Relaxed structures: Fm-3m Al(100) on I4/mmm Na4OI2(001)

13 cells of Al(100) on 5 of Na4OI2(001), with [05-1] along [2-10]; the film is strained by +1.5% and +1.5% in the plane and −1.4% along its normal. The learned potential PET-MAD placed the film on the substrate, for up to three pairs of terminations. DFT then relaxed up to 6 Å on each side of the interface, with the rest of the substrate held and the rest of the film rigid, and the same atoms of each slab alone.

The interface (Al78I30Na60O15), relaxed in r2SCAN+rVV10:
183
Lattice="4.6013 9.2026 0 -9.2026 4.6013 0 0 0 48" pbc="T T F"
I -2.303 2.3 7.037
I -6.904 6.901 7.037
I -2.303 6.901 7.037
I 2.298 6.901 7.037
I -2.303 11.502 7.037
Na -9.201 4.6 7.234
Na -4.6 4.6 7.234
Na 0.001 4.6 7.234
Na -4.6 9.201 7.234
Na 0.001 9.201 7.234
Na -0.006 2.302 9.464
O -9.199 4.604 9.469
Na -6.895 4.606 9.46
O -4.597 4.604 9.469
Na -2.294 4.606 9.46
O 0.004 4.604 9.469
Na -4.607 6.904 9.464
Na -0.006 6.904 9.464
Na -6.895 9.208 9.46
O -4.597 9.205 9.469
Na -2.294 9.208 9.46
O 0.004 9.205 9.469
Na 2.307 9.208 9.46
Na -4.607 11.505 9.464
Na -0.006 11.505 9.464
Na 0 0 11.714
Na -4.601 4.601 11.714
Na 0 4.601 11.714
Na -4.601 9.203 11.714
Na 0 9.203 11.714
I -2.301 2.301 11.862
I -6.902 6.902 11.862
I -2.301 6.902 11.862
I 2.301 6.902 11.862
I -2.301 11.503 11.862
I 0 0 14.931
I -4.601 4.601 14.931
I 0 4.601 14.931
I -4.601 9.203 14.931
I 0 9.203 14.931
Na -2.301 2.301 15.079
Na -6.902 6.902 15.079
Na -2.301 6.902 15.079
Na 2.301 6.902 15.079
Na -2.301 11.503 15.079
Na -4.601 2.301 17.335
O -2.301 2.301 17.335
Na 0 2.301 17.335
Na -6.902 4.601 17.335
Na -2.301 4.601 17.335
Na 2.301 4.601 17.335
O -6.902 6.902 17.335
Na -4.601 6.902 17.335
O -2.301 6.902 17.335
Na 0 6.902 17.335
O 2.301 6.902 17.335
Na -2.301 9.203 17.335
Na 2.301 9.203 17.335
Na -4.601 11.503 17.335
O -2.301 11.503 17.335
Na -2.301 2.301 19.59
Na -6.902 6.902 19.59
Na -2.301 6.902 19.59
Na 2.301 6.902 19.59
Na -2.301 11.503 19.59
I 0 0 19.738
I -4.601 4.601 19.738
I 0 4.601 19.738
I -4.601 9.203 19.738
I 0 9.203 19.738
I -2.301 2.301 22.808
I -6.902 6.902 22.808
I -2.301 6.902 22.808
I 2.301 6.902 22.808
I -2.301 11.503 22.808
Na 0 0 22.955
Na -4.601 4.601 22.955
Na 0 4.601 22.955
Na -4.601 9.203 22.955
Na 0 9.203 22.955
Na -4.6 2.301 25.195
Na 0 2.302 25.194
O -9.201 4.602 25.201
Na -6.901 4.603 25.197
O -4.601 4.6 25.206
Na -2.299 4.605 25.196
O 0.004 4.602 25.208
Na 2.302 4.602 25.196
Na -4.601 6.902 25.194
Na 0.002 6.904 25.197
O -4.602 9.204 25.205
Na -2.3 9.201 25.196
O 0.001 9.205 25.206
Na 2.302 9.203 25.194
Na -4.598 11.504 25.194
Na -0.002 0.004 27.451
I -2.296 2.3 27.547
Na -4.593 4.607 27.463
Na -0.003 4.603 27.466
I -2.3 6.904 27.529
Na -4.596 9.198 27.461
Na 0 9.201 27.463
I -6.901 6.899 27.551
I 2.304 6.909 27.555
I -2.304 11.504 27.559
Al -3.014 11.283 31.048
Al -1.215 2.453 31.058
Al -5.113 3.522 31.07
Al 1.228 3.873 31.069
Al -9.022 4.569 31.07
Al -2.651 4.915 31.072
Al -6.528 5.969 31.056
Al -0.168 6.327 31.072
Al -4.073 7.405 31.07
Al 2.303 7.768 31.052
Al -1.575 8.821 31.07
Al -5.464 9.863 31.07
Al 0.879 10.213 31.068
Al 0.718 1.909 33.041
Al -3.179 2.972 33.04
Al -7.074 4.034 33.039
Al 1.779 5.806 33.04
Al -2.117 6.869 33.037
Al -6.011 7.932 33.042
Al 2.843 9.702 33.043
Al -1.053 10.762 33.041
Al -4.949 11.826 33.041
Al -0.697 4.393 33.057
Al -4.593 5.448 33.056
Al 0.359 8.288 33.054
Al -3.536 9.344 33.052
Al -1.229 2.44 35.01
Al -5.121 3.506 35.013
Al 1.247 3.864 35.013
Al -9.018 4.568 35.015
Al -2.649 4.922 35.012
Al -6.543 5.98 35.01
Al -0.171 6.335 35.013
Al -4.061 7.402 35.012
Al 2.312 7.754 35.009
Al -1.582 8.813 35.013
Al -5.478 9.872 35.014
Al 0.888 10.231 35.013
Al -3.003 11.295 35.008
Al 0.716 1.913 36.969
Al -3.177 2.974 36.969
Al -7.071 4.036 36.969
Al -0.7 4.39 36.969
Al -4.593 5.452 36.969
Al 1.778 5.806 36.969
Al -2.115 6.868 36.969
Al -6.009 7.93 36.969
Al 0.362 8.284 36.969
Al -3.531 9.345 36.969
Al 2.84 9.699 36.969
Al -1.054 10.761 36.969
Al -4.947 11.823 36.969
Al -1.232 2.442 38.959
Al -5.125 3.504 38.959
Al 1.246 3.858 38.959
Al -9.019 4.566 38.959
Al -2.648 4.92 38.959
Al -6.541 5.981 38.959
Al -0.17 6.335 38.959
Al -4.064 7.397 38.959
Al 2.308 7.751 38.959
Al -1.586 8.813 38.959
Al -5.479 9.875 38.959
Al 0.892 10.229 38.959
Al -3.002 11.291 38.959
Al 0.715 1.91 40.965
Al -3.179 2.972 40.965
Al -7.072 4.034 40.965
Al -0.701 4.388 40.965
Al -4.594 5.45 40.965
Al 1.777 5.804 40.965
Al -2.117 6.865 40.965
Al -6.01 7.927 40.965
Al 0.361 8.281 40.965
Al -3.532 9.343 40.965
Al 2.839 9.697 40.965
Al -1.055 10.759 40.965
Al -4.948 11.821 40.965

The strained slab of Fm-3m Al(100) alone (Al78), relaxed in r2SCAN+rVV10:
78
Lattice="4.6013 9.2026 0 -9.2026 4.6013 0 0 0 23.04" pbc="T T F"
Al -1.227 2.443 6.576
Al -5.121 3.505 6.576
Al 1.25 3.859 6.576
Al -9.014 4.567 6.576
Al -2.643 4.921 6.576
Al -6.536 5.983 6.576
Al -0.165 6.337 6.576
Al -4.059 7.399 6.575
Al 2.312 7.752 6.576
Al -1.581 8.814 6.576
Al -5.474 9.876 6.575
Al 0.896 10.23 6.576
Al -2.997 11.292 6.576
Al 0.72 1.913 8.571
Al -3.174 2.975 8.571
Al -7.067 4.036 8.57
Al -0.696 4.39 8.57
Al -4.59 5.452 8.57
Al 1.782 5.806 8.57
Al -2.112 6.868 8.57
Al -6.005 7.93 8.57
Al 0.366 8.284 8.57
Al -3.528 9.345 8.57
Al 2.843 9.699 8.57
Al -1.05 10.761 8.57
Al -4.943 11.823 8.57
Al -1.227 2.444 10.555
Al -5.12 3.506 10.556
Al 1.251 3.86 10.555
Al -9.014 4.568 10.556
Al -2.643 4.922 10.555
Al -6.536 5.984 10.556
Al -0.165 6.338 10.555
Al -4.058 7.4 10.555
Al 2.313 7.754 10.555
Al -1.581 8.815 10.555
Al -5.474 9.877 10.556
Al 0.897 10.231 10.555
Al -2.997 11.293 10.555
Al 0.72 1.914 12.517
Al -3.173 2.976 12.517
Al -7.067 4.038 12.517
Al -0.696 4.392 12.517
Al -4.589 5.454 12.517
Al 1.782 5.808 12.517
Al -2.111 6.869 12.517
Al -6.005 7.931 12.517
Al 0.366 8.285 12.517
Al -3.527 9.347 12.517
Al 2.844 9.701 12.517
Al -1.05 10.763 12.517
Al -4.943 11.825 12.517
Al -1.228 2.444 14.507
Al -5.121 3.505 14.507
Al 1.25 3.859 14.507
Al -9.015 4.567 14.507
Al -2.644 4.921 14.507
Al -6.537 5.983 14.507
Al -0.166 6.337 14.507
Al -4.059 7.399 14.507
Al 2.312 7.753 14.507
Al -1.582 8.815 14.507
Al -5.475 9.877 14.507
Al 0.896 10.23 14.507
Al -2.998 11.292 14.507
Al 0.719 1.912 16.513
Al -3.175 2.974 16.513
Al -7.068 4.035 16.513
Al -0.697 4.389 16.513
Al -4.59 5.451 16.513
Al 1.781 5.805 16.513
Al -2.113 6.867 16.513
Al -6.006 7.929 16.513
Al 0.365 8.283 16.513
Al -3.528 9.345 16.513
Al 2.843 9.698 16.513
Al -1.051 10.76 16.513
Al -4.944 11.822 16.513
